Relaxed crystal structures

ZrCl (P-3m1), relaxed in rev-vdW-DF2:
{"group": "P-3m1", "cell": {"a": 3.321, "c": 9.199}, "sites": [["Zr", "2d", "1/3", "2/3", 0.1362], ["Cl", "2d", "1/3", "2/3", 0.6679]]}

ZrTiCl2 (P3m1), relaxed in rev-vdW-DF2:
{"group": "P3m1", "cell": {"a": 3.238, "c": 8.952}, "sites": [["Zr", "1b", "1/3", "2/3", 0.1325], ["Ti", "1c", "2/3", "1/3", 0.8679], ["Cl", "1c", "2/3", "1/3", 0.3367], ["Cl", "1b", "1/3", "2/3", 0.6851]]}

ZrI (P4/nmm), relaxed in rev-vdW-DF2:
{"group": "P4/nmm", "origin": 2, "cell": {"a": 4.147, "c": 7.144}, "sites": [["Zr", "2a", 0.75, 0.25, 0], ["I", "2c", 0.25, 0.25, 0.3036]]}

Zr2NbMoCl2 (P4mm), relaxed in rev-vdW-DF2:
{"group": "P4mm", "cell": {"a": 3.246, "c": 11.205}, "sites": [["Cl", "1a", 0, 0, 0.1283], ["Zr", "1b", 0.5, 0.5, 0.2707], ["Nb", "1a", 0, 0, 0.4483], ["Mo", "1b", 0.5, 0.5, 0.5749], ["Zr", "1a", 0, 0, 0.7329], ["Cl", "1b", 0.5, 0.5, 0.8832]]}

RhZr3Te2 (P4mm), relaxed in rev-vdW-DF2:
{"group": "P4mm", "cell": {"a": 3.632, "c": 10.374}, "sites": [["Te", "1a", 0, 0, 0.1386], ["Zr", "1b", 0.5, 0.5, 0.269], ["Rh", "1a", 0, 0, 0.4251], ["Zr", "1b", 0.5, 0.5, 0.5577], ["Zr", "1a", 0, 0, 0.7302], ["Te", "1b", 0.5, 0.5, 0.8607]]}

AlZr4RuI4 (P-3m1), relaxed in rev-vdW-DF2:
{"group": "P-3m1", "cell": {"a": 3.886, "c": 20.857}, "sites": [["Ru", "1a", 0, 0, 0], ["Al", "1b", 0, 0, 0.5], ["Zr", "2d", "1/3", "2/3", 0.0654], ["I", "2d", "1/3", "2/3", 0.8332], ["I", "2d", "1/3", "2/3", 0.3323], ["Zr", "2d", "1/3", "2/3", 0.5746]]}

ZrCl (R-3m), relaxed in rev-vdW-DF2:
{"group": "R-3m", "cell": {"a": 3.417, "c": 26.651}, "sites": [["Zr", "6c", 0, 0, 0.1222], ["Cl", "6c", 0, 0, 0.3901]]}

Zr2Te3I (Pm), relaxed in rev-vdW-DF2:
{"group": "Pm", "cell": {"a": 6.832, "b": 3.926, "c": 6.823, "beta": 90.08}, "sites": [["Zr", "1a", 0, 0, 0], ["Zr", "1b", 0.5212, 0.5, -0.004], ["I", "1a", 0.3443, 0, 0.2722], ["Te", "1b", 0.8426, 0.5, 0.2711], ["Te", "1a", 0.678, 0, 0.7304], ["Te", "1b", 0.1787, 0.5, 0.7429]]}

ZrCl (P-3m1), relaxed in LDA:
{"group": "P-3m1", "cell": {"a": 3.266, "c": 9.046}, "sites": [["Zr", "2d", "1/3", "2/3", 0.1378], ["Cl", "2d", "1/3", "2/3", 0.6671]]}

ZrCl (R-3m), relaxed in LDA:
{"group": "R-3m", "cell": {"a": 3.363, "c": 26.149}, "sites": [["Zr", "6c", 0, 0, 0.1215], ["Cl", "6c", 0, 0, 0.3896]]}

ZrCl (R-3m), relaxed in rev-vdW-DF2:
{"group": "R-3m", "cell": {"a": 3.322, "c": 27.566}, "sites": [["Zr", "6c", 0, 0, 0.3788], ["Cl", "6c", 0, 0, 0.2225]]}

Zr2BrCl (P3m1), relaxed in rev-vdW-DF2:
{"group": "P3m1", "cell": {"a": 3.373, "c": 9.419}, "sites": [["Zr", "1b", "1/3", "2/3", 0.1322], ["Zr", "1c", "2/3", "1/3", 0.868], ["Br", "1c", "2/3", "1/3", 0.34], ["Cl", "1b", "1/3", "2/3", 0.6781]]}
